Relaxed point defects in Sr2Hf7O16 (R-3)

Each is one defect in a periodic cell, named by the atoms that it adds and removes. Nearby atoms may have rearranged, and its site needn't be the most stable one. Unless it was free, the lattice is the bulk crystal's, which may come from another functional.

Hf in place of one Sr atom (Hf43O96Sr11, charge +2), relaxed in r2SCAN:
150
Lattice="6.3756 -11.0429 0 -3.1878 -9.2024 8.8884 -9.5634 -1.8405 -8.8884" pbc="T T T"
O -5.53 -8.908 -7.748
O -8.708 -3.355 -7.738
O -6.408 -11.046 -6.294
O -3.184 -9.191 -6.322
O -9.562 -5.512 -6.274
O -6.364 -3.664 -6.302
Hf -5.543 -12.863 -5.812
Hf -1.995 -10.848 -5.819
Hf -5.217 -9.408 -5.812
Hf -8.72 -7.342 -5.809
Hf -5.203 -5.331 -5.817
Hf -8.399 -3.871 -5.81
O -4.16 -14.388 -5.227
O -1.393 -12.943 -5.233
O -4.023 -11.277 -5.239
O -7.322 -8.866 -5.222
O -4.589 -7.434 -5.238
O -7.201 -5.77 -5.239
O 0.811 -12.626 -3.653
O -8.199 -10.961 -3.656
O 0.956 -9.515 -3.67
O -2.354 -7.103 -3.665
O -4.985 -5.431 -3.652
O -4.964 -16.465 -3.632
O -2.215 -15.054 -3.643
O -5.578 -12.623 -3.645
O -1.784 -10.936 -3.65
O -5.412 -9.545 -3.632
O -8.724 -7.094 -3.65
O -2.228 -4.014 -3.645
Hf -4.384 -14.472 -3.076
Hf -7.573 -13.082 -3.073
Hf -1.216 -13.107 -3.08
Hf 2.329 -11.062 -3.095
Hf -3.981 -11.044 -3.077
Hf -7.527 -8.998 -3.094
Hf -1.176 -8.987 -3.077
Hf -10.738 -7.523 -3.088
Hf -4.378 -7.539 -3.074
Hf -7.207 -5.523 -3.077
Hf -0.833 -5.529 -3.052
Hf -4.347 -3.478 -3.071
O -3.195 -12.873 -2.87
O -6.381 -7.356 -2.593
O 0 -7.362 -2.601
O -3.189 -1.828 -2.608
O -6.38 -14.733 -2.546
O 0.008 -14.7 -2.543
O -9.547 -9.17 -2.524
O -3.203 -9.189 -2.545
O -4.083 -17.903 -1.172
O 1.599 -11.146 -1.184
O -7.103 -9.582 -1.171
O -7.825 -16.603 -1.147
O -1.448 -16.555 -1.134
O -7.246 -12.542 -1.136
O -10.987 -11.054 -1.131
O -0.875 -9.535 -1.14
O -4.091 -7.001 -1.147
O 2.281 -7.035 -1.139
O -1.432 -5.548 -1.132
O -4.024 -3.98 -1.145
O -0.9 -1.489 -1.133
O -3.958 -14.611 -1
O -1.309 -12.672 -1.002
O -4.319 -11.338 -1.003
Hf -6.371 -22.073 0.008
Sr -6.378 -18.394 0.005
Hf -3.184 -16.486 -0.005
Sr -6.388 -14.721 -0.013
Sr 0.001 -14.724 -0.015
Sr -9.562 -12.886 0.013
Sr 3.181 -12.878 0.013
Hf -6.32 -11.074 -0.006
Hf -0.073 -11.073 -0.004
Sr -9.541 -9.183 -0.003
Sr -3.185 -9.19 -0.013
Sr 3.164 -9.217 -0.004
Sr -0.009 -7.362 0.015
Sr -6.361 -7.35 0.003
Hf -3.184 -5.512 0.008
Hf 3.184 -5.531 0.007
Sr 0.003 -3.674 0.007
Hf -3.19 -12.88 0.234
O -2.335 -14.757 1.03
O -5.248 -12.676 1.031
O -1.99 -11.199 1.031
O -5.455 -20.568 1.136
O -4.917 -16.48 1.14
O -8.67 -15.068 1.147
O 0.796 -12.577 1.138
O 4.627 -11.003 1.148
O -5.45 -9.57 1.138
O -2.332 -7.041 1.149
O -4.939 -5.496 1.144
O 1.435 -5.503 1.148
O -2.352 -17.96 1.151
O -8.01 -11.049 1.155
O 0.783 -9.625 1.161
O -2.291 -4.008 1.15
O -3.19 -12.88 2.426
O -3.162 -20.232 2.568
O -0.012 -18.407 2.572
O -6.381 -14.708 2.591
O -0.009 -14.729 2.589
O 3.174 -12.874 2.573
O -3.179 -9.201 2.585
O 0.005 -7.369 2.598
Hf -2.037 -18.573 3.082
Hf -5.553 -16.555 3.071
Hf 0.845 -16.555 3.073
Hf -1.97 -14.495 3.108
Hf 4.377 -14.521 3.083
Hf -5.2 -13.125 3.106
Hf 1.171 -13.086 3.074
Hf -8.707 -11.022 3.088
Hf -2.397 -11.013 3.108
Hf -5.188 -8.997 3.077
Hf 1.162 -9.036 3.09
Hf -2.021 -7.553 3.079
O -4.145 -18.058 3.638
O -1.416 -16.605 3.631
O -4.01 -14.906 3.65
O -7.293 -12.536 3.635
O -4.531 -11.155 3.646
O -0.855 -9.49 3.635
O -4.148 -7.041 3.644
O 2.352 -14.977 3.651
O -1.026 -12.581 3.651
O 1.759 -11.124 3.657
O -7.194 -9.463 3.659
O -1.399 -5.584 3.661
O 0.824 -16.329 5.24
O -1.782 -14.645 5.243
O 0.95 -13.21 5.228
O -2.365 -10.778 5.246
O -4.96 -9.133 5.219
O -2.213 -7.687 5.238
Hf 2.021 -18.211 5.82
Hf -1.182 -16.76 5.821
Hf 2.345 -14.743 5.816
Hf -1.166 -12.677 5.84
Hf -4.372 -11.221 5.835
Hf -0.837 -9.195 5.827
O -0.014 -18.434 6.333
O 3.195 -16.567 6.275
O -3.188 -12.879 6.317
O -0.004 -11.036 6.295
O 2.333 -18.707 7.751
O -0.85 -13.196 7.756

One Sr vacancy (Hf42O96Sr11, charge -2), loosely relaxed in r2SCAN:
149
Lattice="6.3756 -11.0429 0 -3.1878 -9.2024 8.8884 -9.5634 -1.8405 -8.8884" pbc="T T T"
O -8.72 -3.382 -7.751
O -5.516 -8.883 -7.743
O -6.362 -11.043 -6.276
O -3.18 -9.206 -6.306
O -9.562 -5.529 -6.285
O -6.381 -3.696 -6.321
Hf -5.534 -12.874 -5.804
Hf -2.001 -10.859 -5.799
Hf -5.197 -9.412 -5.804
Hf -8.725 -7.357 -5.813
Hf -5.172 -5.331 -5.81
Hf -8.397 -3.888 -5.806
O -4.143 -14.401 -5.253
O -7.338 -8.877 -5.25
O -1.398 -12.969 -5.249
O -4.013 -11.304 -5.247
O -4.58 -7.437 -5.239
O -7.194 -5.794 -5.245
O -4.986 -16.503 -3.669
O -2.239 -15.094 -3.667
O -5.562 -12.608 -3.663
O 0.842 -12.627 -3.658
O -1.755 -10.965 -3.66
O -5.418 -9.523 -3.668
O -8.737 -7.112 -3.653
O -8.145 -10.971 -3.648
O 0.958 -9.539 -3.639
O -2.361 -7.111 -3.638
O -4.973 -5.454 -3.642
O -2.23 -4.01 -3.648
Hf -4.317 -14.532 -3.057
Hf -7.554 -13.07 -3.079
Hf -1.19 -13.044 -3.056
Hf -4.042 -11.082 -3.053
Hf 2.351 -11.054 -3.067
Hf -7.541 -9.007 -3.068
Hf -1.161 -9.004 -3.075
Hf -10.753 -7.558 -3.073
Hf -4.369 -7.573 -3.072
Hf -7.209 -5.538 -3.079
Hf -0.837 -5.531 -3.084
Hf -4.371 -3.478 -3.073
O -3.183 -12.888 -2.67
O -6.36 -14.709 -2.586
O -9.57 -9.214 -2.605
O -3.178 -9.221 -2.585
O -6.372 -7.369 -2.616
O 0.004 -7.357 -2.607
O -6.393 -3.684 -2.587
O -3.19 -1.847 -2.605
O -4.042 -15.191 -1.217
O -0.761 -12.475 -1.214
O -4.753 -10.992 -1.215
O -4.096 -18.123 -1.136
O -7.796 -16.582 -1.143
O -1.43 -16.614 -1.149
O -7.29 -12.542 -1.146
O -11.011 -11.078 -1.148
O 1.811 -11.046 -1.126
O -7.274 -9.483 -1.132
O -0.837 -9.498 -1.142
O -4.09 -7.038 -1.142
O 2.299 -7.008 -1.143
O -1.45 -5.55 -1.148
O -4.051 -3.999 -1.141
O -0.907 -1.504 -1.145
Sr -6.368 -18.391 0.011
Hf -9.54 -16.551 -0.001
Hf -3.183 -16.571 0
Sr -6.229 -14.642 -0.009
Sr -0.136 -14.649 -0.008
Sr -9.548 -12.887 0.008
Sr 3.171 -12.899 0.007
Hf -6.377 -11.04 0.004
Hf 0.004 -11.042 0.001
Sr -3.192 -9.361 -0.009
Sr -9.572 -9.209 -0.009
Sr 3.201 -9.193 -0.009
Sr -6.371 -7.362 0.011
Sr -0.009 -7.361 0.005
Hf -3.208 -5.535 -0.001
Sr -0.001 -3.691 -0.013
Hf -0.002 -0.004 -0.001
O -5.482 -20.596 1.148
O -2.332 -18.154 1.135
O -4.941 -16.552 1.144
O -8.636 -15.057 1.14
O 0.866 -12.573 1.143
O -8.178 -10.999 1.134
O 4.625 -11.019 1.14
O -5.484 -9.53 1.146
O 0.953 -9.503 1.128
O -2.353 -7.07 1.14
O -4.949 -5.479 1.143
O 1.452 -5.484 1.143
O -2.286 -4.035 1.143
O -2.264 -15.233 1.224
O -5.679 -12.509 1.225
O -1.613 -10.908 1.226
O -3.197 -20.247 2.63
O 0.006 -18.399 2.577
O -6.358 -14.726 2.621
O -0.007 -14.71 2.622
O 3.19 -12.884 2.578
O -3.197 -9.212 2.625
O -0.003 -7.358 2.559
O -3.188 -12.882 2.658
Hf -2.017 -18.613 3.07
Hf -5.529 -16.55 3.08
Hf 0.825 -16.541 3.076
Hf -2.03 -14.538 3.057
Hf 4.374 -14.533 3.078
Hf -5.202 -13.058 3.059
Hf 1.162 -13.081 3.077
Hf -2.335 -11.052 3.057
Hf -8.739 -11.04 3.072
Hf -5.195 -9.014 3.078
Hf 1.192 -9.004 3.064
Hf -2.026 -7.572 3.071
O 2.357 -14.977 3.646
O 1.784 -11.112 3.641
O -7.207 -9.454 3.644
O -4.146 -7.022 3.65
O -1.403 -5.605 3.643
O -4.135 -18.066 3.653
O -1.386 -16.656 3.671
O -4.01 -15.02 3.662
O -7.362 -12.567 3.668
O -0.923 -12.524 3.66
O -4.632 -11.101 3.661
O -0.817 -9.431 3.666
O 0.834 -16.293 5.242
O -1.784 -14.644 5.238
O 0.967 -13.211 5.247
O -2.363 -10.788 5.236
O -4.98 -9.123 5.249
O -2.245 -7.694 5.242
Hf 2.021 -18.195 5.804
Hf -1.184 -16.748 5.809
Hf 2.366 -14.72 5.813
Hf -1.168 -12.679 5.8
Hf -4.379 -11.24 5.799
Hf -0.838 -9.218 5.801
O 0.004 -18.391 6.303
O 3.184 -16.56 6.282
O -3.187 -12.883 6.318
O -0.001 -11.041 6.274
O 2.343 -18.712 7.742
O -0.843 -13.188 7.743
